Relaxed structures: Pt(111) on CaWO4(112) (scheelite structure)

The metal film is strained to fit the substrate, and the learned potential PET-MAD placed it. DFT then relaxed the substrate's upper half and the film's two nearest planes, with the rest of the film rigid.

The substrate's slab alone (12 Ca, 48 O and 12 W atoms), relaxed in r2SCAN+rVV10:
72
Lattice="-7.3773 6.7313 0 -7.3773 -6.7313 0 0 0 29.2098" pbc="T T F"
O -9.117 -0.855 5.5
O -1.74 -0.855 5.5
O -8.802 -4.587 6.403
O -8.802 2.145 6.403
O -7.004 -2.366 6.609
O -7.004 4.365 6.609
O -5.85 -4.973 6.784
O -5.85 1.758 6.784
W -7.329 -4.004 7.193
W -9.269 -0.667 7.193
W -1.892 -0.667 7.193
W -7.329 2.727 7.193
Ca -13.045 -0.562 7.32
Ca -5.668 -0.562 7.32
Ca -10.98 2.586 7.294
Ca -3.603 2.586 7.294
O -10.798 0.295 7.413
O -3.421 0.295 7.413
O -9.688 -2.28 7.883
O -9.688 4.451 7.883
O -7.765 0.026 7.971
O -0.388 0.026 7.971
O -5.164 -2.688 8.538
O -5.164 4.043 8.538
O -7.637 -4.003 8.974
O -7.637 2.728 8.974
O -12.547 0.037 9.501
O -5.17 0.037 9.501
O -10.751 2.286 9.597
O -3.374 2.286 9.597
O -9.601 -0.321 10.017
O -2.223 -0.321 10.017
Ca -7.377 -6.064 10.288
Ca -9.222 -2.698 10.288
W -5.533 -2.698 10.288
W -11.066 0.667 10.288
Ca -7.377 0.667 10.288
W -3.689 0.667 10.288
Ca -9.222 4.033 10.288
W -5.533 4.033 10.288
O -6.985 -1.702 10.573
O -6.985 5.03 10.573
O -5.848 -4.313 10.99
O -5.847 2.418 10.99
O -11.428 -2.069 11.074
O -4.051 -2.069 11.074
O -8.962 -4.759 11.601
O -8.962 1.973 11.601
O -11.436 0.657 12.037
O -4.058 0.657 12.037
O -8.831 -2.055 12.603
O -8.831 4.676 12.603
O -14.289 0.252 12.698
O -6.912 0.253 12.698
O -5.797 -2.322 13.176
O -5.797 4.41 13.176
Ca -5.618 -4.614 13.288
Ca -10.929 -1.468 13.256
Ca -3.552 -1.468 13.256
Ca -5.618 2.117 13.288
W -9.269 -4.757 13.383
W -7.329 -1.362 13.386
W -9.269 1.974 13.383
W -7.329 5.369 13.386
O -10.748 2.944 13.791
O -3.37 2.944 13.791
O -9.597 0.337 13.967
O -2.22 0.337 13.967
O -7.797 -4.174 14.174
O -7.797 2.558 14.174
O -7.491 -1.174 15.078
O -7.491 5.558 15.078

The strained film alone (60 Pt atoms), relaxed in r2SCAN+rVV10:
60
Lattice="-7.3773 6.7313 0 -7.3773 -6.7313 0 0 0 29.2098" pbc="T T F"
Pt -8.04 -5.231 17.299
Pt -5.581 -3.885 17.299
Pt -8.04 -2.539 17.299
Pt -3.122 -2.539 17.299
Pt -10.499 -1.192 17.299
Pt -5.581 -1.192 17.299
Pt -12.958 0.154 17.299
Pt -8.04 0.154 17.299
Pt -3.122 0.154 17.299
Pt -10.499 1.5 17.299
Pt -5.581 1.5 17.299
Pt -8.04 2.847 17.299
Pt -3.122 2.846 17.299
Pt -5.581 4.193 17.299
Pt -8.04 5.539 17.299
Pt -6.437 -5.23 19.577
Pt -8.896 -3.883 19.577
Pt -11.355 -2.537 19.577
Pt -6.437 -2.537 19.577
Pt -8.896 -1.191 19.577
Pt -3.977 -1.191 19.577
Pt -11.355 0.155 19.577
Pt -6.437 0.156 19.577
Pt -1.518 0.156 19.577
Pt -8.896 1.502 19.577
Pt -3.977 1.502 19.577
Pt -11.355 2.848 19.577
Pt -6.437 2.848 19.577
Pt -8.896 4.194 19.577
Pt -6.437 5.541 19.577
Pt -7.263 -6.574 21.828
Pt -7.263 -3.881 21.828
Pt -9.722 -2.535 21.828
Pt -4.804 -2.535 21.828
Pt -12.181 -1.188 21.828
Pt -7.263 -1.188 21.828
Pt -2.345 -1.188 21.828
Pt -9.722 0.158 21.828
Pt -4.804 0.158 21.828
Pt -12.181 1.504 21.828
Pt -7.263 1.504 21.828
Pt -2.345 1.504 21.828
Pt -9.722 2.85 21.828
Pt -4.804 2.85 21.828
Pt -7.263 4.197 21.828
Pt -8.082 -5.227 24.095
Pt -5.623 -3.881 24.095
Pt -8.082 -2.535 24.095
Pt -3.164 -2.535 24.095
Pt -10.542 -1.189 24.095
Pt -5.623 -1.188 24.095
Pt -13.001 0.158 24.095
Pt -8.082 0.158 24.095
Pt -3.164 0.158 24.095
Pt -10.542 1.504 24.095
Pt -5.623 1.504 24.095
Pt -8.082 2.85 24.095
Pt -3.164 2.85 24.095
Pt -5.623 4.197 24.095
Pt -8.082 5.543 24.095
